Relaxed surfaces of MgCo2O4 (Fd-3m)

Miller indices refer to the conventional cell with roughly a = 8.1 Å. A slab's termination, or an adsorbate's site, needn't be the most stable one. Unless it was free, the lattice is the bulk crystal's, which may come from another functional.

A (100) slab (16 Co, 8 Mg and 32 O atoms, net moment 26 μB), relaxed in r2SCAN+U:
56
Lattice="8.0881 0 0 0 8.0881 0 0 0 22.4081" pbc="T T F"
Mg 7.81 0.283 7.74
O 1.821 0.175 7.92
O 7.91 6.272 7.915
O 3.805 1.844 7.997
O 6.244 4.288 8.005
Co 1.966 2.032 8.138
Co 6.059 6.123 8.15
O 0.085 2.15 8.181
Co 0.018 4.245 8.179
O 5.937 8.004 8.16
Co 3.838 8.074 8.187
O 1.878 3.927 8.284
O 4.163 6.211 8.323
Mg 4.996 3.093 8.966
Mg 1.143 6.936 9.222
Co 6.038 0.042 10.108
O 7.973 0.139 10.127
Co 8.073 2.067 10.144
O 0.126 3.949 10.137
O 6.153 1.966 10.199
O 1.865 2.168 10.156
Co 2.027 4.034 10.223
Co 4.063 6.066 10.242
O 5.932 6.241 10.175
O 4.147 7.978 10.15
O 3.942 4.149 10.318
O 2.186 5.912 10.385
Mg 3.002 1.035 11.186
Mg 7.028 5.026 11.18
O 6.203 0.17 11.958
O 7.975 1.925 12.045
Co 6.062 2.044 12.129
Co 8.067 8.087 12.103
O 4.16 2.131 12.235
O 5.901 3.903 12.222
Co 4.032 4.01 12.225
O 2.115 4.129 12.154
O 3.95 5.945 12.238
O 0.113 6.171 12.195
O 1.855 7.941 12.2
Co 2.011 6.037 12.251
Mg 5.301 7.2 13.208
Mg 0.967 3.008 13.386
O 8.02 7.911 13.998
Co 1.941 0.006 14.144
O 5.927 2.135 14.068
Co 4.096 1.769 14.188
O 4.129 3.916 14.17
O 1.889 6.122 14.22
Co 7.941 6.053 14.196
Co 6.009 4.002 14.259
O 2.181 1.81 14.386
O 7.841 4.211 14.378
O 3.929 7.895 14.421
O 5.867 5.837 14.509
Mg 3.772 5.797 14.609

A (100) slab (16 Co, 8 Mg and 32 O atoms, net moment 16 μB), relaxed in r2SCAN+U:
56
Lattice="8.0881 0 0 0 8.0881 0 0 0 22.4081" pbc="T T F"
O 1.929 0.196 7.947
Mg 7.803 0.306 7.879
O 7.908 6.199 7.928
O 3.825 1.857 8.005
O 6.249 4.29 8.037
Co 3.913 0.032 8.187
Co 1.996 2.083 8.155
O 0.09 2.21 8.203
Co 8.076 4.196 8.175
Co 6.031 6.114 8.172
O 5.886 8.013 8.179
O 1.857 3.999 8.273
O 4.107 6.241 8.341
Mg 5.018 3.078 9.002
Mg 1.244 6.853 9.114
Co 6.043 0.038 10.125
O 7.988 0.116 10.066
O 1.856 2.167 10.147
O 6.168 1.957 10.208
Co 8.076 2.064 10.152
O 0.121 3.938 10.159
Co 2.021 4.029 10.219
O 5.922 6.249 10.178
O 4.161 7.982 10.19
O 3.943 4.156 10.318
Co 4.062 6.078 10.253
O 2.192 5.9 10.394
Mg 2.979 1.029 11.188
Mg 7.025 5.041 11.175
O 6.235 0.159 11.968
O 7.985 1.9 12.047
Co 6.063 2.03 12.143
O 2.121 4.106 12.148
Co 0.016 8.069 12.11
O 4.161 2.124 12.209
O 5.909 3.895 12.217
Co 4.034 4 12.217
Co 1.994 6.021 12.238
O 0.119 6.168 12.186
O 1.88 7.901 12.18
O 3.942 5.939 12.295
Mg 5.266 7.313 13.251
Mg 0.955 2.99 13.356
O 0.016 7.919 14.018
O 5.873 2.078 14.056
Co 4.003 1.892 14.196
O 4.119 3.867 14.194
Co 6.018 4.002 14.218
Co 7.926 6.028 14.184
O 1.81 6.136 14.176
Co 1.937 8.049 14.176
O 2.173 1.783 14.331
O 7.845 4.197 14.359
O 5.947 5.89 14.432
O 3.826 7.957 14.43
Mg 3.734 5.778 14.491

A (100) slab with H2O added as an adsorbate (16 Co, 2 H, 8 Mg and 33 O atoms), relaxed in r2SCAN+U with the first 15 atoms held:
59
Lattice="8.0881 0 0 0 8.0881 0 0 0 22.4081" pbc="T T F"
O 2.01 0.059 6.836
O 7.95 6.011 6.835
O 3.781 1.828 6.867
O 6.18 4.241 6.869
Co 3.952 0.015 7.036
Mg 8.009 0.01 7.05
Co 1.965 2.003 7.023
O 0.046 2.105 7.036
O 1.827 3.964 7.036
Co 7.995 4.066 7.023
Co 6.008 6.053 7.036
Mg 1.95 6.061 7.05
O 4.05 6.184 7.06
O 5.91 7.973 7.059
Mg 4.981 3.033 7.77
O 1.812 2.125 8.848
O 0.06 3.944 8.849
O 5.878 6.215 8.856
O 4.083 7.942 8.857
Co 5.975 0.03 8.978
O 7.866 0.167 9.025
Co 7.996 2.052 8.963
Co 1.965 4.017 8.96
O 3.876 4.121 9.049
O 2.096 5.901 9.027
Co 3.986 6.037 8.982
O 6.087 1.95 9.055
Mg 2.955 0.977 9.951
Mg 6.981 5.071 9.961
Co 8.024 0.023 10.92
O 6.134 0.159 10.873
O 7.913 1.939 10.863
O 2.044 4.119 10.857
O 3.822 5.898 10.884
Co 1.932 6.033 10.923
Co 6.006 2.046 10.956
Co 3.957 4.011 10.951
O 0.039 6.204 11.04
O 1.828 7.937 11.049
O 4.104 2.118 11.06
O 5.864 3.944 11.091
Mg 0.936 3.036 12.12
O 1.859 6.173 12.846
O 8.081 7.961 12.84
Mg 5.973 8.061 12.834
Co 1.949 0 12.871
Co 3.927 1.982 12.882
O 5.853 2.07 12.89
O 4.063 3.94 12.872
Mg 3.96 6.036 12.862
Co 7.983 6.046 12.859
O 2.114 1.816 13.04
Co 5.976 4.026 12.966
O 3.889 0.04 13.079
O 7.85 4.225 13.086
O 6.053 6.01 13.071
H 7.136 4.029 14.779
O 6.171 3.901 14.947
H 6.082 2.948 15.088

A (100) slab with H2O added as an adsorbate (16 Co, 2 H, 8 Mg and 33 O atoms), relaxed in r2SCAN+U with the first 15 atoms held:
59
Lattice="8.0881 0 0 0 8.0881 0 0 0 22.4081" pbc="T T F"
O 2.01 0.059 6.836
O 7.95 6.011 6.835
O 3.781 1.828 6.867
O 6.18 4.241 6.869
Co 3.952 0.015 7.036
Mg 8.009 0.01 7.05
Co 1.965 2.003 7.023
O 0.046 2.105 7.036
O 1.827 3.964 7.036
Co 7.995 4.066 7.023
Co 6.008 6.053 7.036
Mg 1.95 6.061 7.05
O 4.05 6.184 7.06
O 5.91 7.973 7.059
Mg 4.981 3.033 7.77
O 1.813 2.126 8.848
O 0.06 3.942 8.848
O 5.875 6.214 8.857
O 4.083 7.943 8.857
Co 5.974 0.028 8.99
O 7.862 0.165 9.03
Co 7.996 2.049 8.963
Co 1.963 4.018 8.959
O 3.871 4.123 9.041
O 2.093 5.902 9.023
Co 3.984 6.04 8.977
O 6.086 1.942 9.054
Mg 7.004 5.092 9.949
Mg 2.964 0.985 9.953
Co 8.028 0.03 10.928
O 6.14 0.168 10.907
O 7.917 1.946 10.861
Co 3.955 4.021 10.939
O 2.048 4.125 10.855
O 3.824 5.904 10.872
Co 1.935 6.04 10.919
Co 6.011 2.051 10.951
O 5.857 3.945 11.048
O 0.045 6.215 11.046
O 1.834 7.941 11.036
O 4.109 2.132 11.059
Mg 0.942 3.042 12.122
Mg 3.975 6.075 12.845
O 1.877 6.181 12.839
O 0.033 7.974 12.84
Co 1.977 0.014 12.854
Co 3.948 2.012 12.881
O 5.875 2.141 12.878
O 4.085 3.979 12.864
Co 6.007 4.085 12.871
Co 8.006 6.052 12.865
O 3.896 0.068 13.048
O 2.133 1.831 13.029
O 7.827 4.238 13.035
Mg 5.999 8.085 12.95
O 6.063 6.004 13.059
H 6.406 1.471 14.682
O 6.362 0.551 14.999
H 7.28 0.311 15.166

A (100) slab with H2O added as an adsorbate (16 Co, 2 H, 8 Mg and 33 O atoms), relaxed in r2SCAN+U with the first 15 atoms held:
59
Lattice="8.0881 0 0 0 8.0881 0 0 0 22.4081" pbc="T T F"
O 2.01 0.059 6.836
O 7.95 6.011 6.835
O 3.781 1.828 6.867
O 6.18 4.241 6.869
Co 3.952 0.015 7.036
Mg 8.009 0.01 7.05
Co 1.965 2.003 7.023
O 0.046 2.105 7.036
O 1.827 3.964 7.036
Co 7.995 4.066 7.023
Co 6.008 6.053 7.036
Mg 1.95 6.061 7.05
O 4.05 6.184 7.06
O 5.91 7.973 7.059
Mg 4.981 3.033 7.77
O 1.814 2.126 8.848
O 0.059 3.941 8.849
O 5.876 6.213 8.857
O 4.084 7.944 8.857
Co 5.977 0.027 8.98
O 7.867 0.161 9.028
O 6.089 1.943 9.044
Co 7.998 2.048 8.96
Co 1.962 4.02 8.962
O 3.871 4.125 9.045
O 2.091 5.905 9.03
Co 3.983 6.041 8.98
Mg 2.957 0.981 9.952
Mg 7.019 5.104 9.957
Co 8.028 0.024 10.934
O 6.136 0.166 10.88
O 7.915 1.944 10.856
Co 6.009 2.053 10.94
Co 3.956 4.024 10.942
O 2.049 4.126 10.862
O 3.828 5.908 10.88
Co 1.932 6.041 10.935
O 4.105 2.132 11.057
O 5.86 3.95 11.053
O 0.033 6.203 11.087
O 1.832 7.946 11.056
Mg 0.934 3.034 12.12
Mg 5.998 0.021 12.847
O 1.881 6.196 12.85
O 0.013 7.995 12.85
Co 1.971 0.03 12.875
Co 3.955 2.014 12.882
O 5.876 2.114 12.867
O 4.094 3.972 12.869
Co 6.016 4.068 12.878
Mg 3.967 6.07 12.854
O 2.139 1.845 13.045
Co 8.031 6.082 12.959
O 3.915 0.07 13.077
O 7.834 4.212 13.073
O 6.039 6.021 13.151
O 8.02 5.983 14.949
H 0.153 5.035 14.965
H 7.045 5.984 14.975

A (100) slab with H2O added as an adsorbate (16 Co, 2 H, 8 Mg and 33 O atoms, net moment 4 μB), relaxed in r2SCAN+U with the first 15 atoms held:
59
Lattice="8.0881 0 0 0 8.0881 0 0 0 22.4081" pbc="T T F"
O 2.01 0.059 6.836
O 7.95 6.011 6.835
O 3.781 1.828 6.867
O 6.18 4.241 6.869
Co 3.952 0.015 7.036
Mg 8.009 0.01 7.05
Co 1.965 2.003 7.023
O 0.046 2.105 7.036
O 1.827 3.964 7.036
Co 7.995 4.066 7.023
Co 6.008 6.053 7.036
Mg 1.95 6.061 7.05
O 4.05 6.184 7.06
O 5.91 7.973 7.059
Mg 4.981 3.033 7.77
O 1.809 2.133 8.892
O 0.063 3.941 8.893
O 5.874 6.215 8.896
O 4.089 7.938 8.896
Co 5.976 0.025 8.989
O 7.867 0.165 9.029
Co 7.995 2.052 8.975
Co 1.965 4.021 8.978
O 2.097 5.906 9.038
Co 3.987 6.041 8.998
O 6.087 1.943 9.054
O 3.874 4.123 9.063
Mg 2.956 0.98 9.957
Mg 6.982 5.071 9.973
Co 8.023 0.023 10.924
O 6.132 0.143 10.878
O 7.907 1.938 10.875
O 2.047 4.134 10.875
O 3.83 5.906 10.903
Co 1.934 6.046 10.939
Co 5.996 2.031 10.953
O 4.095 2.126 11.043
O 5.862 3.918 11.041
Co 3.963 4.017 10.962
O 0.041 6.206 11.04
O 1.824 7.946 11.032
Mg 0.943 3.049 12.116
Co 1.948 0.025 12.898
Co 3.923 1.974 12.913
O 5.844 1.989 12.899
O 4.082 3.974 12.915
Mg 3.982 6.053 12.892
Co 7.981 6.091 12.907
O 1.871 6.2 12.876
O 8.081 7.979 12.854
Mg 5.981 8.078 12.859
Co 6.036 3.998 13.039
O 3.865 0.058 13.143
O 2.106 1.842 13.081
O 7.864 4.247 13.124
O 6.076 6.119 13.205
H 7.152 3.954 15.114
H 6.195 2.79 15.335
O 6.212 3.751 15.255

A (100) slab with H2O added as an adsorbate (16 Co, 2 H, 8 Mg and 33 O atoms, net moment 2 μB), relaxed in r2SCAN+U with the first 15 atoms held:
59
Lattice="8.0881 0 0 0 8.0881 0 0 0 22.4081" pbc="T T F"
O 2.01 0.059 6.836
O 7.95 6.011 6.835
O 3.781 1.828 6.867
O 6.18 4.241 6.869
Co 3.952 0.015 7.036
Mg 8.009 0.01 7.05
Co 1.965 2.003 7.023
O 0.046 2.105 7.036
O 1.827 3.964 7.036
Co 7.995 4.066 7.023
Co 6.008 6.053 7.036
Mg 1.95 6.061 7.05
O 4.05 6.184 7.06
O 5.91 7.973 7.059
Mg 4.981 3.033 7.77
O 1.808 2.131 8.892
O 0.064 3.94 8.891
O 5.871 6.219 8.896
O 4.084 7.94 8.894
Co 5.971 0.03 8.992
O 7.862 0.166 9.031
Co 7.993 2.051 8.977
Co 1.965 4.019 8.977
O 2.095 5.903 9.037
Co 3.984 6.041 8.998
O 6.084 1.949 9.062
O 3.877 4.124 9.061
Mg 2.953 0.981 9.961
Mg 6.986 5.073 9.965
Co 8.019 0.022 10.929
O 6.127 0.154 10.883
O 7.904 1.936 10.876
O 2.05 4.129 10.876
O 3.825 5.906 10.902
Co 1.93 6.042 10.938
Co 5.997 2.039 10.969
O 4.096 2.127 11.047
Co 3.964 4.018 10.962
O 0.037 6.207 11.034
O 1.821 7.942 11.034
O 5.873 3.93 11.058
Mg 0.927 3.042 12.116
Co 1.944 0.02 12.9
Co 3.919 1.976 12.913
O 5.836 1.999 12.909
O 4.105 3.966 12.901
Mg 3.965 6.069 12.887
Co 7.973 6.069 12.896
O 1.866 6.188 12.872
O 8.078 7.97 12.856
Mg 5.974 8.081 12.867
Co 5.998 4.056 13.013
O 3.864 0.057 13.143
O 2.098 1.841 13.079
O 7.845 4.241 13.11
O 6.047 6.103 13.193
H 7.217 3.899 14.907
O 6.274 3.746 15.12
H 6.197 2.785 15.158

A (100) slab with H2O added as an adsorbate (16 Co, 2 H, 8 Mg and 33 O atoms, net moment 4 μB), relaxed in r2SCAN+U with the first 15 atoms held:
59
Lattice="8.0881 0 0 0 8.0881 0 0 0 22.4081" pbc="T T F"
O 2.01 0.059 6.836
O 7.95 6.011 6.835
O 3.781 1.828 6.867
O 6.18 4.241 6.869
Co 3.952 0.015 7.036
Mg 8.009 0.01 7.05
Co 1.965 2.003 7.023
O 0.046 2.105 7.036
O 1.827 3.964 7.036
Co 7.995 4.066 7.023
Co 6.008 6.053 7.036
Mg 1.95 6.061 7.05
O 4.05 6.184 7.06
O 5.91 7.973 7.059
Mg 4.981 3.033 7.77
O 1.808 2.128 8.89
O 0.062 3.934 8.893
O 5.873 6.214 8.897
O 4.092 7.94 8.897
Co 5.976 0.024 8.998
O 7.867 0.161 9.039
Co 7.996 2.045 8.979
Co 1.963 4.018 8.977
O 2.096 5.904 9.036
Co 3.987 6.042 8.993
O 6.086 1.942 9.06
O 3.874 4.125 9.051
Mg 2.957 0.976 9.96
Mg 7.021 5.103 9.971
Co 8.026 0.014 10.943
O 6.13 0.158 10.901
O 7.904 1.94 10.874
Co 3.957 4.022 10.947
O 2.051 4.131 10.877
O 3.847 5.907 10.888
Co 1.953 6.053 10.938
Co 5.999 2.049 10.959
O 4.097 2.133 11.036
O 0.071 6.206 11.034
O 1.827 7.954 11.049
O 5.86 3.946 11.054
Mg 0.922 3.021 12.121
Co 1.966 0.035 12.916
Co 3.93 2.004 12.908
O 5.845 2.099 12.901
O 4.073 3.964 12.882
Co 5.96 4.073 12.927
Mg 3.955 6.069 12.886
O 1.971 6.202 12.874
O 8.071 7.979 12.88
Mg 5.981 8.085 12.884
Co 0.009 6.007 13.043
O 3.895 0.091 13.126
O 2.11 1.846 13.095
O 7.803 4.203 13.098
O 5.905 5.993 13.304
H 6.889 6.04 15.011
O 7.833 6.132 15.25
H 0.01 5.248 15.53

A (100) slab with H2O added as an adsorbate (16 Co, 2 H, 8 Mg and 33 O atoms, net moment 2 μB), relaxed in r2SCAN+U with the first 15 atoms held:
59
Lattice="8.0881 0 0 0 8.0881 0 0 0 22.4081" pbc="T T F"
O 2.01 0.059 6.836
O 7.95 6.011 6.835
O 3.781 1.828 6.867
O 6.18 4.241 6.869
Co 3.952 0.015 7.036
Mg 8.009 0.01 7.05
Co 1.965 2.003 7.023
O 0.046 2.105 7.036
O 1.827 3.964 7.036
Co 7.995 4.066 7.023
Co 6.008 6.053 7.036
Mg 1.95 6.061 7.05
O 4.05 6.184 7.06
O 5.91 7.973 7.059
Mg 4.981 3.033 7.77
O 1.808 2.131 8.893
O 0.065 3.94 8.888
O 5.873 6.218 8.892
O 4.086 7.939 8.898
Co 5.974 0.028 8.992
O 7.865 0.166 9.031
Co 7.994 2.051 8.976
Co 1.965 4.019 8.978
O 2.097 5.904 9.038
Co 3.987 6.04 8.997
O 6.084 1.944 9.059
O 3.874 4.122 9.062
Mg 2.955 0.982 9.963
Mg 6.988 5.074 9.961
Co 8.022 0.022 10.929
O 6.131 0.151 10.884
O 7.905 1.936 10.874
O 2.049 4.129 10.878
O 3.827 5.905 10.9
Co 1.932 6.041 10.938
Co 5.997 2.041 10.964
O 4.098 2.127 11.049
O 5.871 3.926 11.036
Co 3.967 4.017 10.96
O 0.04 6.206 11.035
O 1.825 7.941 11.037
Mg 0.922 3.043 12.116
Co 1.946 0.017 12.899
Co 3.925 1.979 12.912
O 5.843 2.016 12.904
O 4.112 3.965 12.907
Mg 3.967 6.068 12.885
Co 7.976 6.061 12.895
O 1.868 6.186 12.873
O 8.077 7.966 12.858
Mg 5.982 8.082 12.866
Co 5.997 4.053 13.024
O 3.875 0.054 13.143
O 2.101 1.841 13.064
O 7.836 4.235 13.121
O 6.046 6.086 13.189
H 7.205 3.891 15.007
H 6.186 2.772 15.202
O 6.261 3.734 15.188

A (100) slab with H2O added as an adsorbate (16 Co, 2 H, 8 Mg and 33 O atoms, net moment 2 μB), relaxed in r2SCAN+U with the first 15 atoms held:
59
Lattice="8.0881 0 0 0 8.0881 0 0 0 22.4081" pbc="T T F"
O 2.01 0.059 6.836
O 7.95 6.011 6.835
O 3.781 1.828 6.867
O 6.18 4.241 6.869
Co 3.952 0.015 7.036
Mg 8.009 0.01 7.05
Co 1.965 2.003 7.023
O 0.046 2.105 7.036
O 1.827 3.964 7.036
Co 7.995 4.066 7.023
Co 6.008 6.053 7.036
Mg 1.95 6.061 7.05
O 4.05 6.184 7.06
O 5.91 7.973 7.059
Mg 4.981 3.033 7.77
O 1.808 2.132 8.892
O 0.062 3.937 8.888
O 5.875 6.216 8.895
O 4.089 7.941 8.898
Co 5.975 0.026 8.997
O 7.866 0.164 9.041
Co 7.995 2.049 8.978
Co 1.963 4.023 8.974
O 2.098 5.908 9.032
Co 3.988 6.042 8.993
O 6.085 1.943 9.059
O 3.874 4.126 9.051
Mg 2.955 0.982 9.961
Mg 7.016 5.097 9.967
Co 8.024 0.014 10.94
O 6.129 0.158 10.9
O 7.904 1.941 10.879
Co 3.956 4.023 10.948
O 2.053 4.136 10.87
O 3.841 5.909 10.89
Co 1.94 6.052 10.94
Co 5.999 2.05 10.958
O 4.099 2.132 11.04
O 0.067 6.199 11.032
O 1.824 7.952 11.043
O 5.858 3.946 11.051
Mg 0.927 3.053 12.111
Co 1.966 0.028 12.9
Co 3.927 2.01 12.908
O 5.851 2.1 12.898
O 4.074 3.964 12.886
Co 5.973 4.08 12.924
Mg 3.932 6.056 12.891
O 1.933 6.198 12.852
O 8.055 7.939 12.884
Mg 5.956 8.087 12.879
Co 8.003 6.061 13.016
O 3.886 0.083 13.138
O 2.103 1.853 13.064
O 7.811 4.257 13.063
O 5.904 6.005 13.297
H 6.839 5.975 14.976
O 7.783 6.102 15.203
H 0.018 5.219 15.42

A (100) slab with NH3 added as an adsorbate (16 Co, 3 H, 8 Mg, 1 N and 32 O atoms), relaxed in r2SCAN+U with the first 15 atoms held:
60
Lattice="8.0881 0 0 0 8.0881 0 0 0 22.4081" pbc="T T F"
O 2.01 0.059 6.836
O 7.95 6.011 6.835
O 3.781 1.828 6.867
O 6.18 4.241 6.869
Co 3.952 0.015 7.036
Mg 8.009 0.01 7.05
Co 1.965 2.003 7.023
O 0.046 2.105 7.036
O 1.827 3.964 7.036
Co 7.995 4.066 7.023
Co 6.008 6.053 7.036
Mg 1.95 6.061 7.05
O 4.05 6.184 7.06
O 5.91 7.973 7.059
Mg 4.981 3.033 7.77
O 1.814 2.127 8.848
O 0.058 3.941 8.848
O 5.875 6.212 8.856
O 4.085 7.944 8.856
Co 5.979 0.027 8.979
O 7.869 0.16 9.03
O 6.09 1.943 9.044
Co 7.999 2.048 8.96
Co 1.961 4.021 8.963
O 3.87 4.124 9.045
O 2.088 5.905 9.032
Co 3.982 6.041 8.979
Mg 2.959 0.983 9.948
Mg 7.023 5.109 9.961
Co 8.031 0.024 10.935
O 6.139 0.168 10.876
O 7.917 1.947 10.857
Co 6.011 2.054 10.939
Co 3.956 4.023 10.94
O 2.05 4.126 10.863
O 3.829 5.908 10.875
Co 1.932 6.042 10.938
O 5.859 3.948 11.047
O 4.106 2.131 11.058
O 0.034 6.204 11.089
O 1.834 7.945 11.051
Mg 0.931 3.039 12.122
Mg 6.002 0.011 12.833
Mg 3.985 6.072 12.839
Co 1.985 0.041 12.868
Co 3.965 2.022 12.884
O 5.882 2.113 12.868
O 4.098 3.975 12.87
Co 6.026 4.081 12.87
O 1.898 6.205 12.86
O 0.024 8.006 12.861
Co 8.039 6.088 12.99
O 3.921 0.075 13.085
O 2.144 1.853 13.054
O 7.834 4.222 13.071
O 6.037 6.022 13.125
N 0.039 6.048 14.933
H 0.583 5.226 15.17
H 7.178 5.923 15.271
H 0.449 6.873 15.358

A (100) slab with NH3 added as an adsorbate (16 Co, 3 H, 8 Mg, 1 N and 32 O atoms), relaxed in r2SCAN+U with the first 15 atoms held:
60
Lattice="8.0881 0 0 0 8.0881 0 0 0 22.4081" pbc="T T F"
O 2.01 0.059 6.836
O 7.95 6.011 6.835
O 3.781 1.828 6.867
O 6.18 4.241 6.869
Co 3.952 0.015 7.036
Mg 8.009 0.01 7.05
Co 1.965 2.003 7.023
O 0.046 2.105 7.036
O 1.827 3.964 7.036
Co 7.995 4.066 7.023
Co 6.008 6.053 7.036
Mg 1.95 6.061 7.05
O 4.05 6.184 7.06
O 5.91 7.973 7.059
Mg 4.981 3.033 7.77
O 1.812 2.127 8.848
O 0.059 3.943 8.848
O 5.875 6.213 8.857
O 4.083 7.942 8.857
Co 5.975 0.028 8.992
O 7.862 0.165 9.031
O 6.087 1.941 9.05
Co 7.996 2.049 8.962
Co 1.963 4.019 8.959
O 3.871 4.123 9.041
O 2.093 5.903 9.023
Co 3.983 6.04 8.975
Mg 2.963 0.985 9.95
Mg 7.006 5.093 9.949
Co 8.028 0.031 10.93
O 6.139 0.168 10.913
O 7.917 1.947 10.861
Co 6.009 2.051 10.948
Co 3.955 4.023 10.939
O 2.048 4.126 10.857
O 3.825 5.906 10.867
Co 1.936 6.042 10.921
O 5.858 3.947 11.048
O 0.046 6.216 11.048
O 1.836 7.945 11.041
O 4.106 2.133 11.057
Mg 0.941 3.039 12.125
Mg 3.996 6.092 12.823
O 1.882 6.187 12.842
O 0.035 7.978 12.841
Co 1.975 0.019 12.861
Co 3.953 2.016 12.88
O 5.876 2.138 12.864
O 4.092 3.982 12.865
Co 6.012 4.079 12.872
Co 8.008 6.056 12.867
Mg 6.029 0.043 12.987
O 2.135 1.839 13.047
O 7.835 4.241 13.047
O 3.895 0.073 13.077
O 6.068 6.001 13.076
N 6.279 0.305 15.157
H 7 1.017 15.215
H 5.459 0.656 15.636
H 6.607 7.577 15.661

A (100) slab with NH3 added as an adsorbate (16 Co, 3 H, 8 Mg, 1 N and 32 O atoms), relaxed in r2SCAN+U with the first 15 atoms held:
60
Lattice="8.0881 0 0 0 8.0881 0 0 0 22.4081" pbc="T T F"
O 2.01 0.059 6.836
O 7.95 6.011 6.835
O 3.781 1.828 6.867
O 6.18 4.241 6.869
Co 3.952 0.015 7.036
Mg 8.009 0.01 7.05
Co 1.965 2.003 7.023
O 0.046 2.105 7.036
O 1.827 3.964 7.036
Co 7.995 4.066 7.023
Co 6.008 6.053 7.036
Mg 1.95 6.061 7.05
O 4.05 6.184 7.06
O 5.91 7.973 7.059
Mg 4.981 3.033 7.77
O 1.811 2.125 8.848
O 0.06 3.944 8.849
O 5.877 6.213 8.856
O 4.082 7.942 8.856
Co 5.975 0.03 8.979
O 7.864 0.167 9.027
Co 7.994 2.051 8.963
Co 1.964 4.017 8.961
O 2.095 5.901 9.026
Co 3.985 6.037 8.98
O 6.087 1.95 9.054
O 3.876 4.121 9.052
Mg 2.954 0.978 9.949
Mg 6.98 5.066 9.965
Co 8.02 0.024 10.922
O 6.13 0.159 10.875
O 7.911 1.939 10.864
O 2.042 4.12 10.857
O 3.82 5.9 10.878
Co 1.927 6.034 10.92
Co 6.003 2.05 10.957
Co 3.957 4.014 10.954
O 0.033 6.21 11.041
O 1.824 7.939 11.049
O 4.099 2.123 11.059
O 5.865 3.946 11.096
Mg 0.928 3.04 12.121
Mg 3.957 6.048 12.836
O 1.854 6.171 12.845
O 8.079 7.962 12.846
Mg 5.981 8.075 12.839
Co 1.941 0 12.872
Co 3.922 1.979 12.879
O 5.844 2.07 12.883
O 4.052 3.943 12.884
Co 7.978 6.034 12.861
Co 5.97 4.021 13.003
O 3.886 0.04 13.087
O 2.107 1.819 13.053
O 7.839 4.226 13.08
O 6.038 6.024 13.125
N 6.005 3.928 14.946
H 6.808 3.355 15.179
H 6.163 4.866 15.297
H 5.165 3.542 15.364

A (100) slab with NH3 added as an adsorbate (16 Co, 3 H, 8 Mg, 1 N and 32 O atoms, net moment 4 μB), relaxed in r2SCAN+U with the first 15 atoms held:
60
Lattice="8.0881 0 0 0 8.0881 0 0 0 22.4081" pbc="T T F"
O 2.01 0.059 6.836
O 7.95 6.011 6.835
O 3.781 1.828 6.867
O 6.18 4.241 6.869
Co 3.952 0.015 7.036
Mg 8.009 0.01 7.05
Co 1.965 2.003 7.023
O 0.046 2.105 7.036
O 1.827 3.964 7.036
Co 7.995 4.066 7.023
Co 6.008 6.053 7.036
Mg 1.95 6.061 7.05
O 4.05 6.184 7.06
O 5.91 7.973 7.059
Mg 4.981 3.033 7.77
O 1.807 2.133 8.893
O 0.062 3.941 8.894
O 5.875 6.213 8.897
O 4.089 7.937 8.897
Co 5.976 0.024 8.991
O 7.866 0.165 9.032
Co 7.993 2.052 8.977
Co 1.964 4.021 8.978
O 2.097 5.905 9.039
Co 3.988 6.038 8.997
O 6.085 1.943 9.056
O 3.875 4.121 9.063
Mg 2.954 0.979 9.953
Mg 6.973 5.06 9.982
Co 8.022 0.022 10.928
O 6.131 0.141 10.882
O 7.905 1.936 10.878
O 2.045 4.133 10.873
O 3.827 5.906 10.899
Co 1.931 6.044 10.94
Co 5.991 2.032 10.959
O 4.09 2.124 11.046
Co 3.963 4.016 10.967
O 0.037 6.206 11.042
O 1.824 7.945 11.035
O 5.855 3.916 11.059
Mg 0.946 3.044 12.114
Co 1.951 0.023 12.901
Mg 5.983 0 12.864
Co 3.919 1.979 12.913
O 5.84 1.988 12.898
O 4.071 3.977 12.916
Mg 3.985 6.06 12.869
Co 7.975 6.088 12.909
O 1.869 6.2 12.88
O 8.085 7.978 12.862
O 2.102 1.843 13.098
Co 6.054 3.976 13.105
O 7.866 4.249 13.107
O 3.866 0.059 13.153
O 6.069 6.135 13.256
N 5.925 3.817 15.266
H 6.637 3.162 15.565
H 5.029 3.513 15.627
H 6.141 4.727 15.656

A (100) slab with NH3 added as an adsorbate (16 Co, 3 H, 8 Mg, 1 N and 32 O atoms, net moment 4 μB), relaxed in r2SCAN+U with the first 15 atoms held:
60
Lattice="8.0881 0 0 0 8.0881 0 0 0 22.4081" pbc="T T F"
O 2.01 0.059 6.836
O 7.95 6.011 6.835
O 3.781 1.828 6.867
O 6.18 4.241 6.869
Co 3.952 0.015 7.036
Mg 8.009 0.01 7.05
Co 1.965 2.003 7.023
O 0.046 2.105 7.036
O 1.827 3.964 7.036
Co 7.995 4.066 7.023
Co 6.008 6.053 7.036
Mg 1.95 6.061 7.05
O 4.05 6.184 7.06
O 5.91 7.973 7.059
Mg 4.981 3.033 7.77
O 1.809 2.134 8.894
O 0.059 3.938 8.895
O 5.876 6.214 8.895
O 4.095 7.94 8.897
Co 5.981 0.024 8.998
O 7.871 0.162 9.042
Co 7.997 2.048 8.979
Co 1.96 4.023 8.978
O 2.095 5.908 9.036
Co 3.988 6.041 8.991
O 6.087 1.942 9.06
O 3.872 4.124 9.051
Mg 2.96 0.982 9.953
Mg 7.029 5.115 9.98
O 6.135 0.161 10.899
O 7.907 1.945 10.874
Co 3.959 4.022 10.946
O 2.052 4.134 10.879
O 3.847 5.907 10.882
Co 1.949 6.055 10.942
Co 8.031 0.018 10.951
O 4.1 2.131 11.041
Co 6.003 2.051 10.959
O 1.833 7.956 11.042
O 5.864 3.945 11.05
O 0.067 6.214 11.06
Mg 0.926 3.024 12.117
Co 1.987 0.045 12.904
Co 3.943 2.014 12.913
O 5.854 2.099 12.904
O 4.083 3.969 12.884
Co 5.972 4.083 12.923
Mg 3.972 6.068 12.867
O 1.984 6.21 12.874
O 8.079 7.993 12.892
Mg 5.992 8.074 12.867
O 2.121 1.858 13.101
O 7.814 4.197 13.114
Co 0.001 6.004 13.095
O 3.905 0.096 13.154
O 5.925 5.992 13.262
N 0.094 6.202 15.255
H 0.728 5.514 15.642
H 7.242 5.999 15.577
H 0.362 7.121 15.587
